Relaxed structures from a DFT study of CF3COOH adsorbed on hydroxylated α-Al2O3(0001), with 15.3 bridging OH per nm²

They can include metastable forms and reference structures, such as a clean host or a free molecule. Learned potentials proposed many of the starting structures, and made any amorphous part.

The free adsorbate (2 C, 3 F, 1 H and 2 O atoms), relaxed in r2SCAN+rVV10:
8
pbc="F F F"
O 1.338 -0.522 0.491
C 0.549 0.309 -0.194
O 0.897 1.232 -0.867
C -0.927 -0.099 0.007
F -1.126 -1.355 -0.415
F -1.255 -0.036 1.305
F -1.728 0.71 -0.672
H 2.253 -0.24 0.344

A slab (49 Al, 2 C, 3 F, 22 H and 86 O atoms), relaxed in r2SCAN+rVV10 with the first 35 atoms held:
162
Lattice="12.5758 0 0 -6.2879 10.891 0 0 0 28" pbc="T T F"
Al 0.001 0 5
Al 8.085 1.556 5
Al 3.594 3.112 5
Al -0.897 4.668 5
Al 7.187 6.224 5
Al 2.696 7.78 5
Al -1.796 9.335 5
O 11.002 0.59 5.137
O 1.299 1.069 5.137
O 3.871 1.453 5.137
O 6.511 2.146 5.137
O 9.383 2.625 5.137
O -0.621 3.009 5.137
O 2.019 3.702 5.137
O 4.892 4.181 5.137
O 7.464 4.565 5.137
O -2.472 5.258 5.137
O 0.401 5.737 5.137
O 2.972 6.121 5.137
O 5.612 6.814 5.137
O -4.091 7.293 5.137
O -1.519 7.677 5.137
O 1.121 8.369 5.137
O 3.994 8.848 5.137
O 6.565 9.233 5.137
O -3.37 9.925 5.137
O -0.498 10.404 5.137
O 2.074 10.789 5.137
Al 5.391 1.038 6.002
Al 0.899 2.594 6.002
Al 8.984 4.149 6.002
Al 4.492 5.705 6.002
Al 0.001 7.261 6.002
Al -4.49 8.817 6.002
Al 3.594 10.373 6.002
Al 2.695 0.517 6.281
Al 10.78 2.074 6.282
Al 6.291 3.631 6.28
Al 1.796 5.188 6.28
Al -2.694 6.743 6.28
Al 5.39 8.299 6.283
Al 0.899 9.854 6.281
O 4.276 0.066 7.28
O 6.79 0.559 7.278
O 9.599 0.932 7.279
O -0.214 1.622 7.282
O 2.297 2.118 7.28
O 5.108 2.49 7.277
O 7.869 3.176 7.281
O 10.382 3.669 7.277
O 0.617 4.044 7.281
O 3.377 4.733 7.281
O 5.889 5.226 7.28
O 8.698 5.6 7.277
O -1.116 6.29 7.275
O 1.401 6.782 7.278
O 4.206 7.154 7.283
O 6.969 7.845 7.281
O -3.094 8.339 7.277
O -0.284 8.713 7.278
O 2.48 9.401 7.28
O 4.993 9.893 7.28
O -4.775 10.269 7.279
Al 3.597 3.111 8.134
Al -0.901 4.668 8.148
Al 0.002 -0.001 8.155
Al 8.089 1.553 8.153
Al 7.189 6.222 8.152
Al 2.694 7.781 8.156
Al -1.797 9.334 8.152
Al 5.394 1.033 8.61
Al 0.896 2.595 8.616
Al 8.98 4.147 8.613
Al 4.491 5.708 8.609
Al -0.005 7.268 8.608
Al -4.494 8.817 8.613
Al 3.593 10.371 8.616
O 0.202 5.631 9.445
O 8.361 0.118 9.465
O 11.188 0.478 9.47
O 1.116 0.967 9.47
O 3.866 1.672 9.453
O 6.696 2.033 9.466
O 9.199 2.518 9.467
O -0.62 3.232 9.467
O 2.208 3.601 9.483
O 4.706 4.074 9.47
O 7.461 4.787 9.463
O -2.291 5.142 9.463
O 2.97 6.329 9.477
O 5.796 6.7 9.469
O 8.298 7.186 9.464
O -1.524 7.901 9.46
O 1.309 8.258 9.46
O 3.808 8.737 9.47
O 6.565 9.458 9.466
O -3.188 9.814 9.468
O -0.683 10.297 9.466
Al 2.694 0.512 10.397
Al 10.782 2.073 10.396
Al 6.303 3.628 10.392
Al 1.757 5.2 10.369
Al -2.694 6.739 10.388
Al 5.395 8.297 10.393
Al 0.902 9.848 10.391
Al 12.554 0.022 10.729
Al 8.066 1.572 10.726
Al 3.596 3.095 10.68
Al -0.921 4.683 10.722
Al 7.168 6.244 10.725
Al 2.676 7.794 10.736
Al -1.818 9.352 10.724
O 6.935 0.443 11.606
O 9.606 1.098 11.57
O -0.423 1.543 11.63
O 2.46 2.026 11.609
O 5.121 2.654 11.558
O 7.664 3.096 11.626
O -2.044 3.556 11.61
O 0.63 4.245 11.586
O 3.252 4.666 11.64
O 6.032 5.113 11.604
H 3.996 5.309 11.599
O 8.706 5.763 11.565
O -1.324 6.21 11.612
O 1.543 6.66 11.566
H -0.578 6.834 11.633
O 4.221 7.308 11.57
O 6.766 7.764 11.627
O -2.948 8.223 11.604
O -0.277 8.876 11.565
O 2.271 9.316 11.63
O 5.14 9.776 11.609
O -4.767 10.447 11.575
O -2.221 10.877 11.622
H 4.825 0.594 11.65
H 0.325 2.163 11.67
H 8.418 3.709 11.655
H 7.522 8.374 11.655
H 3.022 9.933 11.659
H 7.305 0.167 12.448
H -2.578 7.947 12.446
H 9.776 1.341 12.48
H 2.812 1.766 12.464
H 5.291 2.83 12.483
H -1.668 3.294 12.454
H 0.707 4.612 12.477
H 6.389 4.84 12.453
H 8.886 5.991 12.476
H 1.616 6.445 12.504
H 4.377 7.549 12.483
H -0.108 9.104 12.479
H 5.512 9.503 12.45
H -4.598 10.684 12.487
H 3.114 4.388 12.816
O 3.091 4.051 13.96
O 1.29 5.387 14.149
C 2.129 4.609 14.589
C 2.079 4.193 16.079
F 1.934 2.86 16.184
F 3.219 4.532 16.702
F 1.067 4.77 16.723

A slab (49 Al, 2 C, 3 F, 22 H and 86 O atoms), relaxed in r2SCAN+rVV10 with the first 35 atoms held:
162
Lattice="12.5758 0 0 -6.2879 10.891 0 0 0 28" pbc="T T F"
Al 0.001 0 5
Al 8.085 1.556 5
Al 3.594 3.112 5
Al -0.897 4.668 5
Al 7.187 6.224 5
Al 2.696 7.78 5
Al -1.796 9.335 5
O 11.002 0.59 5.137
O 1.299 1.069 5.137
O 3.871 1.453 5.137
O 6.511 2.146 5.137
O 9.383 2.625 5.137
O -0.621 3.009 5.137
O 2.019 3.702 5.137
O 4.892 4.181 5.137
O 7.464 4.565 5.137
O -2.472 5.258 5.137
O 0.401 5.737 5.137
O 2.972 6.121 5.137
O 5.612 6.814 5.137
O -4.091 7.293 5.137
O -1.519 7.677 5.137
O 1.121 8.369 5.137
O 3.994 8.848 5.137
O 6.565 9.233 5.137
O -3.37 9.925 5.137
O -0.498 10.404 5.137
O 2.074 10.789 5.137
Al 5.391 1.038 6.002
Al 0.899 2.594 6.002
Al 8.984 4.149 6.002
Al 4.492 5.705 6.002
Al 0.001 7.261 6.002
Al -4.49 8.817 6.002
Al 3.594 10.373 6.002
Al 2.694 0.52 6.28
Al 10.78 2.075 6.28
Al 6.289 3.632 6.283
Al 1.798 5.187 6.281
Al -2.695 6.741 6.281
Al 5.391 8.298 6.282
Al 0.901 9.854 6.28
O 4.275 0.065 7.281
O 6.787 0.558 7.279
O 9.596 0.932 7.277
O -0.218 1.622 7.275
O 2.299 2.115 7.278
O 5.104 2.487 7.283
O 7.867 3.177 7.281
O 10.38 3.671 7.277
O 0.614 4.045 7.277
O 3.379 4.733 7.28
O 5.891 5.226 7.28
O 8.699 5.602 7.279
O -1.114 6.289 7.28
O 1.4 6.782 7.278
O 4.209 7.155 7.279
O 6.972 7.845 7.282
O -3.092 8.341 7.28
O -0.282 8.713 7.277
O 2.479 9.399 7.28
O 4.993 9.893 7.277
O -4.773 10.267 7.281
Al 12.573 0 8.148
Al -1.793 9.335 8.134
Al 8.087 1.554 8.152
Al 3.592 3.113 8.156
Al -0.899 4.666 8.152
Al 7.188 6.222 8.155
Al 2.7 7.777 8.153
Al 5.389 1.04 8.609
Al 0.893 2.601 8.608
Al 8.98 4.15 8.613
Al 4.491 5.703 8.616
Al 0.004 7.256 8.61
Al -4.494 8.818 8.616
Al 3.591 10.371 8.613
O 1.1 0.964 9.445
O 8.359 0.12 9.463
O 11.183 0.475 9.463
O 3.868 1.661 9.477
O 6.694 2.032 9.469
O 9.196 2.518 9.464
O -0.625 3.233 9.46
O 2.207 3.59 9.46
O 4.707 4.069 9.47
O 7.463 4.79 9.466
O -2.29 5.146 9.468
O 0.215 5.629 9.465
O 2.972 6.342 9.465
O 5.798 6.701 9.47
O 8.302 7.19 9.47
O -1.524 7.895 9.453
O 1.307 8.256 9.466
O 3.809 8.741 9.467
O 6.566 9.456 9.467
O -3.182 9.824 9.483
O -0.684 10.297 9.47
Al 2.655 0.531 10.37
Al 10.78 2.071 10.387
Al 6.293 3.629 10.393
Al 1.8 5.181 10.391
Al -2.696 6.735 10.397
Al 5.392 8.296 10.396
Al 0.913 9.851 10.392
Al 12.552 0.015 10.721
Al 8.066 1.576 10.725
Al 3.574 3.126 10.736
Al -0.92 4.685 10.724
Al 7.164 6.245 10.729
Al 2.676 7.795 10.726
Al -1.794 9.319 10.68
O 6.93 0.445 11.605
H 4.893 0.64 11.602
O 9.604 1.095 11.565
O -0.426 1.542 11.612
O 2.441 1.992 11.567
H 0.32 2.166 11.633
O 5.119 2.64 11.57
O 7.663 3.096 11.627
O -2.05 3.555 11.604
O 0.621 4.208 11.565
O 3.169 4.648 11.63
O 6.038 5.108 11.609
O 8.706 5.779 11.575
O -1.323 6.209 11.622
O 1.546 6.666 11.606
O 4.216 7.321 11.57
O 6.763 7.767 11.63
O -2.93 8.248 11.608
O -0.269 8.877 11.558
O 2.275 9.319 11.626
O 5.142 9.78 11.61
O -4.76 10.468 11.585
O -2.14 10.888 11.64
H 8.42 3.707 11.655
H 3.92 5.265 11.659
H -0.565 6.817 11.65
H 7.511 8.386 11.669
H 3.029 9.932 11.655
H -1.68 3.28 12.446
H 1.916 6.39 12.448
H 7.289 0.171 12.452
H 9.784 1.324 12.476
H 2.517 1.777 12.504
H 5.275 2.883 12.483
H 0.79 4.437 12.479
H 6.411 4.835 12.45
H 8.876 6.016 12.486
H 4.386 7.564 12.48
H -2.578 7.99 12.464
H -0.098 9.052 12.483
H 5.518 9.518 12.454
H -4.685 10.834 12.477
H -2.28 10.6 12.82
O -2.309 10.25 13.955
O 2.18 0.699 14.151
C -3.276 10.8 14.585
F -3.535 9.022 16.136
C -3.345 10.353 16.065
F 1.948 0.056 16.718
F -2.198 10.637 16.7

A slab (49 Al, 2 C, 3 F, 22 H and 86 O atoms), relaxed in r2SCAN+rVV10 with the first 35 atoms held:
162
Lattice="12.5758 0 0 -6.2879 10.891 0 0 0 28" pbc="T T F"
Al 0.001 0 5
Al 8.085 1.556 5
Al 3.594 3.112 5
Al -0.897 4.668 5
Al 7.187 6.224 5
Al 2.696 7.78 5
Al -1.796 9.335 5
O 11.002 0.59 5.137
O 1.299 1.069 5.137
O 3.871 1.453 5.137
O 6.511 2.146 5.137
O 9.383 2.625 5.137
O -0.621 3.009 5.137
O 2.019 3.702 5.137
O 4.892 4.181 5.137
O 7.464 4.565 5.137
O -2.472 5.258 5.137
O 0.401 5.737 5.137
O 2.972 6.121 5.137
O 5.612 6.814 5.137
O -4.091 7.293 5.137
O -1.519 7.677 5.137
O 1.121 8.369 5.137
O 3.994 8.848 5.137
O 6.565 9.233 5.137
O -3.37 9.925 5.137
O -0.498 10.404 5.137
O 2.074 10.789 5.137
Al 5.391 1.038 6.002
Al 0.899 2.594 6.002
Al 8.984 4.149 6.002
Al 4.492 5.705 6.002
Al 0.001 7.261 6.002
Al -4.49 8.817 6.002
Al 3.594 10.373 6.002
Al 2.695 0.521 6.28
Al 10.78 2.075 6.281
Al 6.289 3.631 6.28
Al 1.797 5.188 6.282
Al -2.695 6.741 6.282
Al 5.389 8.297 6.281
Al 0.9 9.854 6.281
O 4.273 0.066 7.281
O 6.79 0.558 7.276
O 9.6 0.931 7.276
O -0.213 1.624 7.278
O 2.298 2.116 7.277
O 5.109 2.49 7.276
O 7.871 3.175 7.281
O 10.382 3.672 7.278
O 0.613 4.047 7.278
O 3.378 4.735 7.278
O 5.891 5.226 7.276
O 8.698 5.602 7.28
O -1.118 6.292 7.285
O 1.397 6.783 7.279
O 4.208 7.155 7.279
O 6.97 7.845 7.282
O -3.095 8.34 7.284
O -0.287 8.712 7.28
O 2.48 9.399 7.28
O 4.996 9.89 7.277
O -4.776 10.267 7.28
Al 0 0.003 8.144
Al 3.595 3.115 8.149
Al 7.183 6.22 8.15
Al -1.797 9.338 8.146
Al 8.092 1.55 8.152
Al -0.897 4.666 8.156
Al 2.696 7.777 8.155
Al 5.395 1.042 8.605
Al 0.897 2.6 8.614
Al 8.982 4.143 8.612
Al 4.485 5.707 8.614
Al -0.006 7.263 8.614
Al -4.497 8.816 8.609
Al 3.597 10.366 8.614
O 11.198 0.478 9.447
O 3.877 1.69 9.448
O 8.365 0.116 9.46
O 1.12 0.958 9.466
O 6.702 2.026 9.464
O 9.204 2.514 9.468
O -0.622 3.236 9.464
O 2.205 3.601 9.459
O 4.71 4.076 9.464
O 7.458 4.778 9.46
O -2.293 5.146 9.467
O 0.204 5.637 9.472
O 2.965 6.344 9.465
O 5.792 6.696 9.472
O 8.289 7.187 9.474
O -1.536 7.91 9.474
O 1.299 8.259 9.467
O 3.809 8.736 9.467
O 6.573 9.441 9.482
O -3.202 9.826 9.484
O -0.681 10.299 9.457
Al 2.718 0.571 10.376
Al 10.794 2.068 10.39
Al 6.291 3.606 10.39
Al 1.79 5.189 10.397
Al -2.709 6.742 10.375
Al 5.388 8.285 10.421
Al 0.906 9.852 10.389
Al 8.079 1.565 10.726
Al 3.58 3.156 10.723
Al -0.93 4.699 10.734
Al 7.144 6.197 10.717
Al 2.671 7.797 10.726
Al -1.802 9.379 10.708
Al 6.273 10.887 10.701
O 4.073 0.004 11.601
O 6.944 0.439 11.605
O 9.624 1.09 11.559
O -0.397 1.523 11.605
O 2.43 2.032 11.559
H 0.349 2.148 11.621
O 5.111 2.636 11.558
O 7.668 3.083 11.625
O -2.04 3.551 11.615
H 8.428 3.688 11.648
O 0.61 4.225 11.568
O 3.165 4.663 11.629
O 6.026 5.071 11.601
O 8.706 5.781 11.554
O -1.354 6.241 11.621
O 1.532 6.676 11.602
O 4.203 7.319 11.582
O -3.018 8.302 11.617
O -0.291 8.88 11.573
O 2.27 9.32 11.623
O 5.152 9.773 11.574
H 3.023 9.935 11.638
H 4.811 0.635 11.655
H 3.905 5.293 11.664
H -0.595 6.848 11.653
O 6.72 7.676 11.669
H -4.287 9.651 11.724
O -4.744 10.508 11.669
H 7.544 8.155 11.784
H 7.32 0.164 12.445
H 9.815 1.266 12.481
H 2.647 1.796 12.464
H 5.279 2.86 12.473
H -1.671 3.282 12.461
H 0.793 4.394 12.492
H 6.384 4.814 12.453
H 8.91 5.91 12.479
H 1.886 6.404 12.452
H 4.38 7.588 12.484
H -2.657 8.024 12.465
H -0.122 9.141 12.478
H 5.349 9.711 12.518
H 1.455 0.132 12.977
O 1.36 0.696 13.883
O 5.622 10.629 14.199
C 0.166 0.598 14.38
F -0.388 2.896 14.503
C -0.157 1.809 15.285
F 11.327 1.603 16.015
F 0.851 2.117 16.107

A slab (49 Al, 2 C, 3 F, 22 H and 86 O atoms), relaxed in r2SCAN+rVV10 with the first 35 atoms held:
162
Lattice="12.5758 0 0 -6.2879 10.891 0 0 0 28" pbc="T T F"
Al 0.001 0 5
Al 8.085 1.556 5
Al 3.594 3.112 5
Al -0.897 4.668 5
Al 7.187 6.224 5
Al 2.696 7.78 5
Al -1.796 9.335 5
O 11.002 0.59 5.137
O 1.299 1.069 5.137
O 3.871 1.453 5.137
O 6.511 2.146 5.137
O 9.383 2.625 5.137
O -0.621 3.009 5.137
O 2.019 3.702 5.137
O 4.892 4.181 5.137
O 7.464 4.565 5.137
O -2.472 5.258 5.137
O 0.401 5.737 5.137
O 2.972 6.121 5.137
O 5.612 6.814 5.137
O -4.091 7.293 5.137
O -1.519 7.677 5.137
O 1.121 8.369 5.137
O 3.994 8.848 5.137
O 6.565 9.233 5.137
O -3.37 9.925 5.137
O -0.498 10.404 5.137
O 2.074 10.789 5.137
Al 5.391 1.038 6.002
Al 0.899 2.594 6.002
Al 8.984 4.149 6.002
Al 4.492 5.705 6.002
Al 0.001 7.261 6.002
Al -4.49 8.817 6.002
Al 3.594 10.373 6.002
Al 2.695 0.517 6.281
Al 10.78 2.074 6.282
Al 6.291 3.631 6.28
Al 1.796 5.188 6.28
Al -2.694 6.743 6.28
Al 5.39 8.299 6.283
Al 0.899 9.854 6.281
O 4.276 0.066 7.28
O 6.79 0.559 7.278
O 9.599 0.932 7.279
O -0.214 1.622 7.282
O 2.298 2.118 7.28
O 5.108 2.49 7.277
O 7.869 3.176 7.281
O 10.383 3.669 7.277
O 0.617 4.044 7.281
O 3.377 4.733 7.281
O 5.889 5.226 7.279
O 8.698 5.6 7.277
O -1.116 6.29 7.275
O 1.401 6.782 7.278
O 4.206 7.154 7.283
O 6.969 7.845 7.281
O -3.093 8.339 7.277
O -0.284 8.713 7.278
O 2.48 9.401 7.28
O 4.993 9.893 7.28
O -4.775 10.269 7.279
Al 3.597 3.111 8.134
Al -0.901 4.668 8.148
Al 0.002 -0.001 8.155
Al 8.089 1.553 8.153
Al 7.189 6.222 8.152
Al 2.694 7.781 8.156
Al -1.797 9.334 8.152
Al 5.394 1.033 8.61
Al 0.896 2.595 8.616
Al 8.98 4.147 8.613
Al 4.491 5.708 8.609
Al -0.005 7.268 8.608
Al -4.494 8.817 8.613
Al 3.593 10.371 8.616
O 0.202 5.631 9.446
O 8.362 0.118 9.465
O 11.188 0.478 9.47
O 1.116 0.967 9.47
O 3.866 1.672 9.453
O 6.696 2.033 9.466
O 9.199 2.518 9.467
O -0.62 3.233 9.467
O 2.208 3.601 9.483
O 4.706 4.074 9.47
O 7.461 4.787 9.463
O -2.29 5.142 9.463
O 2.971 6.329 9.476
O 5.796 6.7 9.469
O 8.298 7.186 9.464
O -1.523 7.901 9.46
O 1.31 8.258 9.46
O 3.809 8.737 9.47
O 6.565 9.458 9.466
O -3.188 9.814 9.468
O -0.683 10.297 9.465
Al 2.694 0.512 10.397
Al 10.782 2.073 10.396
Al 6.303 3.628 10.392
Al 1.757 5.2 10.37
Al -2.693 6.739 10.387
Al 5.395 8.297 10.393
Al 0.902 9.848 10.391
Al 12.554 0.022 10.729
Al 8.066 1.572 10.726
Al 3.596 3.096 10.68
Al -0.921 4.683 10.721
Al 7.168 6.244 10.725
Al 2.676 7.795 10.736
Al -1.818 9.353 10.724
O 6.935 0.443 11.606
O 9.606 1.098 11.57
O -0.423 1.543 11.63
O 2.46 2.025 11.608
O 5.121 2.654 11.558
O 7.665 3.096 11.626
O -2.044 3.556 11.61
O 0.63 4.245 11.586
O 3.252 4.665 11.64
O 6.032 5.113 11.605
H 3.996 5.309 11.599
O 8.706 5.763 11.565
O -1.323 6.21 11.612
O 1.543 6.66 11.566
H -0.578 6.833 11.634
O 4.221 7.308 11.57
O 6.766 7.764 11.627
O -2.948 8.223 11.604
O -0.277 8.876 11.565
O 2.272 9.316 11.63
O 5.14 9.776 11.609
O -4.767 10.447 11.575
O -2.22 10.877 11.622
H 4.825 0.594 11.65
H 0.325 2.163 11.67
H 8.419 3.709 11.655
H 7.522 8.375 11.655
H 3.022 9.933 11.659
H 7.305 0.167 12.448
H -2.578 7.947 12.446
H 5.513 9.503 12.45
H 9.776 1.341 12.48
H 2.812 1.766 12.464
H 5.292 2.83 12.483
H -1.668 3.294 12.454
H 0.705 4.614 12.477
H 6.391 4.839 12.452
H 8.886 5.992 12.476
H 1.621 6.445 12.504
H 4.377 7.55 12.483
H -0.108 9.104 12.479
H -4.598 10.684 12.486
H 3.115 4.385 12.821
O 3.09 4.042 13.959
O 1.299 5.392 14.152
C 2.127 4.599 14.588
F 1.743 2.833 16.118
C 2.044 4.145 16.065
F 3.217 4.321 16.69
F 1.109 4.81 16.738
